Relaxed structures: P-31m CdAs2O6(10-12) on P42/mnm SnO2(100)

1 cell of CdAs2O6(10-12) on 3 of SnO2(100), with [1-210] along [010]; the film is strained by −0.9% and −1.9% in the plane and +1.8% along its normal. The learned potential PET-MAD placed the film on the substrate, for up to three pairs of terminations. DFT then relaxed up to 6 Å on each side of the interface, with the rest of the substrate held and the rest of the film rigid, and the same atoms of each slab alone.

The interface (18 As, 9 Cd, 102 O and 24 Sn atoms), relaxed in r2SCAN+rVV10:
153
Lattice="0 4.7519 0 -9.6145 0 0 0 0 51.84" pbc="T T F"
O -6.41 1.725 6.516
O -3.206 1.725 6.516
O -0.001 1.725 6.516
Sn -8.013 2.321 7.55
Sn -4.808 2.321 7.55
Sn -1.603 2.321 7.55
O -6.41 3.425 8.409
O -3.205 3.425 8.409
O 0 3.425 8.409
O -8.013 0.973 9.067
O -4.809 0.973 9.067
O -1.604 0.973 9.067
Sn -6.411 0.005 9.952
Sn -3.206 0.005 9.952
Sn -0.001 0.005 9.952
O -8.013 3.822 10.859
O -4.809 3.822 10.859
O -1.604 3.822 10.859
O -6.41 1.451 11.411
O -3.205 1.451 11.411
O 0 1.451 11.411
Sn -8.012 2.376 12.324
Sn -4.807 2.376 12.324
Sn -1.602 2.376 12.324
O -6.41 3.3 13.247
O -3.205 3.3 13.247
O 0 3.3 13.247
O -8.012 0.923 13.776
O -4.807 0.923 13.776
O -1.602 0.923 13.776
Sn -6.41 0 14.7
Sn -3.205 0 14.7
Sn 0 0 14.7
O -8.012 3.828 15.623
O -4.807 3.828 15.623
O -1.602 3.828 15.623
O -6.41 1.452 16.152
O -3.205 1.452 16.152
O 0 1.452 16.152
Sn -8.012 2.376 17.076
Sn -4.807 2.376 17.076
Sn -1.602 2.376 17.076
O -6.41 3.3 17.999
O -3.205 3.3 17.999
O 0 3.3 17.999
O -8.012 0.923 18.528
O -4.807 0.923 18.528
O -1.602 0.923 18.528
Sn -6.41 0 19.452
Sn -3.205 0 19.452
Sn 0 0 19.452
O -8.009 3.808 20.342
O -1.614 3.812 20.334
O -4.796 3.812 20.365
O -6.389 1.439 20.919
O -0.004 1.415 20.929
O -3.221 1.424 20.958
Sn -7.996 2.373 21.8
Sn -1.623 2.396 21.799
Sn -4.8 2.392 21.872
O -0.018 3.368 22.581
O -6.399 3.376 22.659
O -3.182 3.371 22.77
O -1.564 1.056 23.349
O -4.873 0.994 23.413
O -7.988 1.082 23.379
Sn -9.58 4.708 24.056
Sn -3.168 0.098 24.286
Sn -6.441 4.619 24.252
O -8.092 3.771 24.918
O -4.723 3.844 25.112
O -1.491 4.051 25.207
O -3.294 1.555 25.754
O -6.242 2.354 26.117
As -4.525 2.457 26.527
O -7.556 0.396 27.031
Cd -1.317 3.064 27.116
O -3.605 3.532 27.44
O -8.524 2.759 27.602
As -6.915 1.855 27.8
O -5.114 1.385 27.923
O -0.235 0.107 28.383
As -8.112 4.266 28.518
O -6.516 3.383 28.724
O -7.388 0.993 29.343
O -1.511 2.799 29.262
Cd -4.525 4.384 29.315
O -2.431 0.435 29.771
As -0.839 4.308 30.035
O -8.737 3.713 30.173
O -3.801 2.528 30.563
As -2.086 1.923 30.745
O -0.492 1.04 30.999
O -5.152 0.428 31.356
Cd -8.071 1.913 31.403
O -1.388 3.41 31.536
O -6.065 2.802 31.902
As -4.479 1.92 32.145
O -2.765 1.317 32.319
O -7.397 0.162 32.701
As -5.687 4.3 32.87
O -4.106 3.412 33.127
O -8.746 2.805 33.501
Cd -2.074 4.3 33.583
O -5.012 1.039 33.667
O -0.043 0.426 34.049
As -8.072 4.296 34.292
O -6.358 3.692 34.466
O -1.375 2.538 34.848
As -9.28 1.924 35.017
O -7.699 1.036 35.273
O -2.725 0.429 35.648
Cd -5.667 1.924 35.73
O -8.605 3.415 35.814
O -3.637 2.802 36.196
As -2.051 1.92 36.439
O -0.337 1.317 36.612
O -4.968 0.162 36.995
As -3.259 4.3 37.164
O -1.678 3.412 37.42
O -6.318 2.805 37.794
Cd -9.261 4.3 37.877
O -2.583 1.039 37.961
O -7.23 0.426 38.343
As -5.644 4.296 38.586
O -3.93 3.692 38.759
O -8.562 2.538 39.141
As -6.852 1.924 39.311
O -5.271 1.036 39.567
O -0.325 0.415 39.94
Cd -3.266 1.916 40.094
O -6.159 3.408 40.099
O -1.23 2.799 40.493
As -9.252 1.91 40.703
O -7.536 1.306 40.874
O -2.545 0.143 41.4
As -0.85 4.282 41.476
O -8.885 3.382 41.705
Cd -6.756 4.295 42.074
O -0.155 1.031 42.217
O -3.841 2.794 42.198
O -4.744 0.438 42.753
As -3.196 4.279 43.042
O -1.432 3.706 43.148
O -6.191 2.5 43.288
As -4.436 1.94 43.739
O -7.652 0.193 43.962
O -2.81 1.027 44.033
Cd -0.577 1.885 44.199
O -3.771 3.397 44.518
As -7.03 1.598 44.565
O -5.414 1.384 45.247
O -8.321 2.397 45.278

The strained slab of P-31m CdAs2O6(10-12) alone (18 As, 9 Cd and 54 O atoms), relaxed in r2SCAN+rVV10:
81
Lattice="0 4.7519 0 -9.6145 0 0 0 0 33.6" pbc="T T F"
O -3.01 1.484 7.26
O -5.909 2.488 7.289
O -7.546 0.48 8.017
As -4.294 2.288 7.976
Cd -1.13 1.974 8.339
O -8.509 2.848 8.497
O -3.673 3.699 8.566
As -6.89 1.938 8.795
O -5.13 1.395 9.262
O -0.274 0.169 9.376
As -8.127 4.35 9.488
O -6.583 3.44 9.784
O -7.483 1.083 10.333
O -1.565 2.851 10.305
Cd -4.569 4.338 10.459
O -2.438 0.499 10.819
As -0.865 4.348 11.046
O -8.786 3.738 11.126
O -3.795 2.564 11.654
As -2.073 1.969 11.822
O -0.484 1.077 12.034
O -5.165 0.468 12.435
Cd -8.066 1.964 12.432
O -1.385 3.463 12.582
O -6.061 2.835 12.975
As -4.475 1.952 13.218
O -2.761 1.349 13.392
O -7.393 0.195 13.774
As -5.683 4.333 13.943
O -4.102 3.444 14.2
O -8.742 2.837 14.574
O -5.008 1.072 14.74
Cd -2.07 4.332 14.656
O -0.04 0.459 15.122
As -8.069 4.329 15.365
O -6.354 3.725 15.539
O -1.371 2.571 15.921
As -9.276 1.957 16.09
O -7.695 1.068 16.347
O -2.721 0.461 16.721
Cd -5.663 1.956 16.803
O -8.601 3.448 16.887
O -3.633 2.835 17.269
As -2.047 1.952 17.512
O -0.333 1.349 17.686
O -4.964 0.195 18.067
As -3.255 4.333 18.237
O -1.674 3.444 18.493
O -6.314 2.837 18.867
Cd -9.257 4.332 18.95
O -2.579 1.072 19.034
O -7.226 0.459 19.416
As -5.64 4.329 19.659
O -3.926 3.725 19.832
O -8.558 2.571 20.214
As -6.848 1.957 20.384
O -5.267 1.068 20.64
O -0.321 0.447 21.013
Cd -3.262 1.949 21.167
O -6.155 3.441 21.172
O -1.226 2.832 21.566
As -9.248 1.942 21.776
O -7.532 1.339 21.947
O -2.541 0.176 22.473
As -0.846 4.315 22.549
O -8.881 3.415 22.778
Cd -6.752 4.327 23.147
O -0.151 1.064 23.29
O -3.837 2.826 23.271
O -4.74 0.471 23.826
As -3.192 4.311 24.116
O -1.428 3.738 24.221
O -6.188 2.533 24.361
As -4.432 1.973 24.812
O -7.648 0.226 25.035
O -2.806 1.059 25.106
Cd -0.573 1.918 25.273
As -7.026 1.631 25.638
O -3.767 3.429 25.591
O -5.41 1.417 26.32
O -8.317 2.429 26.351
